Relaxed structures from a DFT study of the hcp Os(0001) / fcc Ir(111) junction

They can include metastable forms and reference structures, such as a clean host or a free molecule. Learned potentials proposed many of the starting structures, and made any amorphous part.

The stack (Ir20Os20), relaxed in r2SCAN under constraints:
40
Lattice="5.457 0 0 -2.7285 4.7259 0 0 0 33" pbc="T T F"
Os 0 1.575 6.5
Os 2.728 1.575 6.5
Os -1.364 3.938 6.5
Os 1.364 3.938 6.5
Os 0 0 8.662
Os 2.728 0 8.662
Os -1.364 2.363 8.662
Os 1.364 2.363 8.662
Os 0.001 1.575 10.817
Os 2.729 1.575 10.817
Os -1.363 3.938 10.817
Os 1.365 3.938 10.817
Os 1.363 2.362 13.001
Os 4.091 2.362 13.001
Os -0.001 4.725 13.001
Os 2.727 4.725 13.001
Os -0.001 1.574 15.136
Os 2.728 1.574 15.136
Os -1.365 3.937 15.136
Os 1.364 3.937 15.136
Ir 1.364 2.362 17.315
Ir 4.092 2.362 17.315
Ir 0 4.725 17.315
Ir 2.728 4.725 17.315
Ir 1.363 0.787 19.574
Ir 4.091 0.787 19.574
Ir -0.001 3.15 19.574
Ir 2.727 3.15 19.574
Ir -0.002 1.572 21.793
Ir 2.727 1.572 21.793
Ir -1.366 3.935 21.793
Ir 1.362 3.935 21.793
Ir 1.363 2.361 23.986
Ir 4.092 2.361 23.986
Ir -0.001 4.724 23.986
Ir 2.728 4.724 23.986
Ir 1.363 0.786 26.202
Ir 4.092 0.786 26.202
Ir -0.001 3.149 26.202
Ir 2.728 3.149 26.202

The stack (Ir20Os20), relaxed in r2SCAN under constraints:
40
Lattice="5.457 0 0 -2.7285 4.7259 0 0 0 33" pbc="T T F"
Os 0 1.575 6.5
Os 2.728 1.575 6.5
Os -1.364 3.938 6.5
Os 1.364 3.938 6.5
Os 0 0 8.662
Os 2.728 0 8.662
Os -1.364 2.363 8.662
Os 1.364 2.363 8.662
Os 0.001 1.576 10.817
Os 2.73 1.576 10.817
Os -1.363 3.939 10.817
Os 1.365 3.939 10.817
Os 2.728 0 13.006
Os 5.456 0 13.006
Os 1.363 2.363 13.006
Os 4.092 2.363 13.006
Os -0.001 1.575 15.135
Os 2.728 1.575 15.135
Os -1.365 3.938 15.135
Os 1.364 3.938 15.135
Ir -0.001 0.002 17.312
Ir 2.728 0.002 17.312
Ir -1.365 2.364 17.312
Ir 1.364 2.364 17.312
Ir -0.002 1.58 19.557
Ir 2.726 1.58 19.557
Ir -1.367 3.943 19.557
Ir 1.362 3.943 19.557
Ir 1.361 0.793 21.775
Ir 4.09 0.793 21.775
Ir -0.003 3.156 21.775
Ir 2.725 3.156 21.775
Ir -0.001 0.004 23.971
Ir 2.728 0.004 23.971
Ir -1.365 2.367 23.971
Ir 1.364 2.367 23.971
Ir -0.001 1.579 26.187
Ir 2.728 1.579 26.187
Ir -1.365 3.942 26.187
Ir 1.363 3.942 26.187

The stack (Ir20Os20), relaxed in r2SCAN under constraints:
40
Lattice="5.457 0 0 -2.7285 4.7259 0 0 0 33" pbc="T T F"
Os 0 1.575 6.5
Os 2.728 1.575 6.5
Os -1.364 3.938 6.5
Os 1.364 3.938 6.5
Os 0 0 8.662
Os 2.728 0 8.662
Os -1.364 2.363 8.662
Os 1.364 2.363 8.662
Os 0.001 1.575 10.814
Os 2.729 1.575 10.814
Os -1.364 3.938 10.814
Os 1.365 3.938 10.814
Os 1.363 2.361 13
Os 4.091 2.361 13
Os -0.001 4.724 13
Os 2.727 4.724 13
Os -0.001 1.573 15.136
Os 2.727 1.573 15.136
Os -1.366 3.936 15.136
Os 1.363 3.936 15.136
Ir 1.36 2.36 17.304
Ir 4.089 2.36 17.304
Ir -0.004 4.723 17.304
Ir 2.725 4.723 17.304
Ir 1.364 0.784 19.575
Ir 4.092 0.784 19.575
Ir -0.001 3.147 19.575
Ir 2.728 3.147 19.575
Ir -1.364 2.362 21.802
Ir 1.365 2.362 21.802
Ir -2.728 4.725 21.802
Ir 0 4.725 21.802
Ir 0.001 1.572 23.986
Ir 2.73 1.572 23.986
Ir -1.363 3.935 23.986
Ir 1.366 3.935 23.986
Ir 1.366 0.784 26.202
Ir 4.094 0.784 26.202
Ir 0.001 3.147 26.202
Ir 2.73 3.147 26.202

The stack (Ir20Os20), relaxed in r2SCAN under constraints:
40
Lattice="5.457 0 0 -2.7285 4.7259 0 0 0 33" pbc="T T F"
Os 0 1.575 6.5
Os 2.728 1.575 6.5
Os -1.364 3.938 6.5
Os 1.364 3.938 6.5
Os 0 0 8.662
Os 2.728 0 8.662
Os -1.364 2.363 8.662
Os 1.364 2.363 8.662
Os 0.001 1.575 10.814
Os 2.73 1.575 10.814
Os -1.363 3.938 10.814
Os 1.365 3.938 10.814
Os 1.363 2.361 13.006
Os 4.092 2.361 13.006
Os -0.001 4.724 13.006
Os 2.728 4.724 13.006
Os 0 1.575 15.137
Os 2.728 1.575 15.137
Os -1.365 3.938 15.137
Os 1.364 3.938 15.137
Ir 0 0.001 17.3
Ir 2.728 0.001 17.3
Ir -1.365 2.364 17.3
Ir 1.364 2.364 17.3
Ir 0 1.579 19.557
Ir 2.729 1.579 19.557
Ir -1.364 3.942 19.557
Ir 1.364 3.942 19.557
Ir 0 0.003 21.779
Ir 2.729 0.003 21.779
Ir -1.364 2.366 21.779
Ir 1.364 2.366 21.779
Ir 1.364 0.793 23.968
Ir 4.092 0.793 23.968
Ir -0.001 3.156 23.968
Ir 2.728 3.156 23.968
Ir -0.001 1.581 26.184
Ir 2.728 1.581 26.184
Ir -1.365 3.944 26.184
Ir 1.364 3.944 26.184

One of the parted halves (Os20), relaxed in r2SCAN with the first 8 atoms held:
20
Lattice="5.457 0 0 -2.7285 4.7259 0 0 0 33" pbc="T T F"
Os 0 1.575 6.5
Os 2.728 1.575 6.5
Os -1.364 3.938 6.5
Os 1.364 3.938 6.5
Os 0 0 8.662
Os 2.728 0 8.662
Os -1.364 2.363 8.662
Os 1.364 2.363 8.662
Os 0.004 1.577 10.829
Os 2.732 1.577 10.829
Os -1.36 3.941 10.829
Os 1.368 3.94 10.829
Os 0.004 0.002 13.012
Os 2.732 0.002 13.011
Os -1.36 2.365 13.01
Os 1.368 2.365 13.012
Os 0.006 1.577 15.095
Os 2.731 1.578 15.095
Os -1.36 3.944 15.095
Os 1.369 3.942 15.094

One of the parted halves (Ir20), relaxed in r2SCAN with the first 8 atoms held:
20
Lattice="5.457 0 0 -2.7285 4.7259 0 0 0 33" pbc="T T F"
Ir 1.363 2.361 23.986
Ir 4.092 2.361 23.986
Ir -0.001 4.724 23.986
Ir 2.728 4.724 23.986
Ir 1.363 0.786 26.202
Ir 4.092 0.786 26.202
Ir -0.001 3.149 26.202
Ir 2.728 3.149 26.202
Ir 0.004 0.003 17.401
Ir 2.732 0.003 17.401
Ir -1.36 2.365 17.401
Ir 1.369 2.366 17.401
Ir 1.367 0.786 19.567
Ir 4.096 0.786 19.567
Ir 0.002 3.149 19.567
Ir 2.731 3.15 19.567
Ir 0.001 1.574 21.782
Ir 2.73 1.574 21.781
Ir -1.363 3.937 21.781
Ir 1.366 3.937 21.781
